Relaxed structures: K(110) on MoC(10−10) (tungsten carbide structure)

The metal film is strained to fit the substrate, and the learned potential PET-MAD placed it. DFT then relaxed the substrate's upper half and the film's two nearest planes, with the rest of the film rigid.

The strained film alone (24 K atoms), relaxed in r2SCAN+rVV10:
24
Lattice="-8.7179 5.6298 0 -2.906 -11.2595 0 0 0 33.2684" pbc="T T F"
K -4.061 -6.217 16.434
K -8.413 -3.433 16.415
K -4.505 -1.632 16.448
K -0.646 0.305 16.369
K -8.866 1.209 16.421
K -5.015 3.095 16.37
K -5.423 -9.165 20.185
K -9.773 -6.347 20.186
K -5.921 -4.455 20.239
K -2.02 -2.596 20.227
K -10.28 -1.649 20.223
K -6.394 0.221 20.224
K -3.381 -10.678 24.095
K -7.74 -7.863 24.095
K -3.865 -5.987 24.095
K -8.224 -3.172 24.095
K -4.349 -1.295 24.095
K -8.708 1.519 24.095
K -5.56 -9.271 27.844
K -9.919 -6.456 27.844
K -6.045 -4.579 27.844
K -2.17 -2.703 27.844
K -10.403 -1.765 27.844
K -6.529 0.112 27.844

The substrate's slab alone (56 C and 56 Mo atoms), relaxed in r2SCAN+rVV10:
112
Lattice="-8.7179 5.6298 0 -2.906 -11.2595 0 0 0 33.2684" pbc="T T F"
C -5.808 -8.444 5.5
C -2.901 -8.444 5.5
C -11.619 -5.629 5.5
C -8.713 -5.629 5.5
C -5.808 -5.629 5.5
C -2.901 -5.629 5.5
C -8.713 -2.814 5.5
C -5.808 -2.814 5.5
C -2.901 -2.814 5.5
C -8.713 0.001 5.5
C -5.808 0.001 5.5
C -2.901 0.001 5.5
C -8.713 2.816 5.5
C -5.807 2.816 5.5
Mo -4.354 -9.851 5.885
Mo -7.26 -7.036 5.885
Mo -4.354 -7.036 5.885
Mo -10.166 -4.221 5.885
Mo -7.26 -4.221 5.885
Mo -4.354 -4.221 5.885
Mo -1.448 -4.221 5.885
Mo -10.166 -1.406 5.885
Mo -7.26 -1.406 5.885
Mo -4.354 -1.406 5.885
Mo -1.448 -1.406 5.885
Mo -7.26 1.409 5.885
Mo -4.354 1.409 5.885
Mo -7.26 4.223 5.885
Mo -5.812 -8.445 8.004
Mo -2.906 -8.445 8.004
Mo -8.718 -5.63 8.004
Mo -5.812 -5.63 8.004
Mo -2.906 -5.63 8.004
Mo -8.718 -2.815 8.004
Mo -5.812 -2.815 8.004
Mo -2.906 -2.815 8.004
Mo -8.718 0 8.004
Mo -5.812 0 8.004
Mo -2.906 0 8.004
Mo 0 0 8.004
Mo -8.718 2.814 8.004
Mo -5.812 2.814 8.004
C -4.359 -9.852 8.832
C -7.265 -7.037 8.832
C -4.359 -7.037 8.832
C -10.171 -4.222 8.832
C -7.265 -4.222 8.832
C -4.359 -4.222 8.832
C -1.453 -4.222 8.832
C -10.171 -1.408 8.832
C -7.265 -1.408 8.832
C -4.359 -1.408 8.832
C -1.453 -1.408 8.832
C -7.265 1.407 8.832
C -4.359 1.407 8.832
C -7.265 4.222 8.832
Mo -4.359 -8.445 10.523
Mo -10.171 -5.63 10.523
Mo -7.265 -5.631 10.523
Mo -4.359 -5.63 10.523
Mo -1.453 -5.631 10.523
Mo -10.171 -2.816 10.523
Mo -7.265 -2.816 10.523
Mo -4.359 -2.816 10.523
Mo -1.453 -2.816 10.523
Mo -7.265 -0.001 10.523
Mo -4.359 -0.001 10.523
Mo -1.453 -0.001 10.523
Mo -7.265 2.814 10.523
Mo -4.359 2.814 10.523
C -2.906 -9.853 11.346
C -8.718 -7.038 11.346
C -5.812 -7.038 11.346
C -2.906 -7.038 11.346
C -8.718 -4.223 11.346
C -5.812 -4.223 11.346
C -2.906 -4.223 11.346
C -8.718 -1.409 11.346
C -5.812 -1.409 11.346
C -2.906 -1.409 11.346
C -8.718 1.406 11.346
C -5.812 1.406 11.346
C -2.906 1.406 11.346
C -8.718 4.221 11.346
Mo -5.812 -8.446 13.058
Mo -2.906 -8.446 13.058
Mo -8.718 -5.631 13.058
Mo -5.812 -5.631 13.058
Mo -2.907 -5.631 13.058
Mo -8.718 -2.817 13.058
Mo -5.812 -2.817 13.058
Mo -2.906 -2.817 13.058
Mo -8.718 -0.002 13.058
Mo -5.812 -0.002 13.058
Mo -2.906 -0.002 13.058
Mo -0.001 -0.002 13.058
Mo -8.718 2.813 13.058
Mo -5.812 2.813 13.058
C -4.36 -9.854 13.652
C -7.266 -7.039 13.652
C -4.36 -7.039 13.652
C -10.171 -4.224 13.652
C -7.266 -4.224 13.652
C -4.36 -4.224 13.652
C -1.454 -4.224 13.652
C -10.171 -1.409 13.652
C -7.265 -1.409 13.652
C -4.36 -1.409 13.652
C -1.454 -1.409 13.652
C -7.266 1.406 13.652
C -4.36 1.406 13.652
C -7.266 4.221 13.652

The strained film alone (24 K atoms), relaxed in r2SCAN+rVV10:
24
Lattice="-8.7179 5.6298 0 -2.906 -11.2595 0 0 0 33.2684" pbc="T T F"
K -3.97 -6.236 15.875
K -8.329 -3.421 15.875
K -4.454 -1.544 15.875
K -0.58 0.332 15.875
K -8.813 1.271 15.875
K -4.939 3.147 15.875
K -6.153 -4.814 19.741
K -2.278 -2.938 19.741
K -10.512 -1.999 19.741
K -6.637 -0.123 19.741
K -2.762 1.754 19.741
K -7.121 4.569 19.741
K -3.972 -6.228 23.439
K -8.331 -3.413 23.439
K -4.457 -1.537 23.439
K -0.582 0.34 23.439
K -8.816 1.278 23.439
K -4.941 3.155 23.439
K -6.152 -4.821 27.187
K -2.277 -2.944 27.187
K -10.511 -2.006 27.187
K -6.636 -0.129 27.187
K -2.762 1.747 27.187
K -7.121 4.562 27.187
